Relaxed structures: SrZrO3/PbZr0.75Ti0.25O3 on SrZrO3(001)

Each layer is strained to the substrate's lattice, and an alloy is one ordered cell. In a superlattice, the layers' middles were held while the interfaces relaxed.

Bulk PbZr0.75Ti0.25O3, strained in its (001) plane, started from a⁻a⁻c⁻ tilts (PbZr0.75Ti0.25O3), relaxed in r2SCAN:
{"group": "P-1", "cell": {"a": 5.812, "b": 5.812, "c": 8.137, "alpha": 90.13, "beta": 90.19, "gamma": 90.0}, "sites": [["O", "2i", 0.0039, 0.9364, 0.2509], ["O", "2i", 0.2099, 0.2911, 0.0324], ["O", "2i", 0.2497, 0.2659, 0.47], ["O", "2i", 0.2654, 0.7507, 0.5317], ["O", "2i", 0.2912, 0.7906, 0.9662], ["O", "2i", 0.4992, 0.555, 0.2598], ["Pb", "2i", 0, 0.5038, 0.7419], ["Pb", "2i", 0.4984, 0.01, 0.2584], ["Ti", "1h", 0.5, 0.5, 0.5], ["Zr", "1a", 0, 0, 0], ["Zr", "1b", 0, 0, 0.5], ["Zr", "1e", 0.5, 0.5, 0]]}
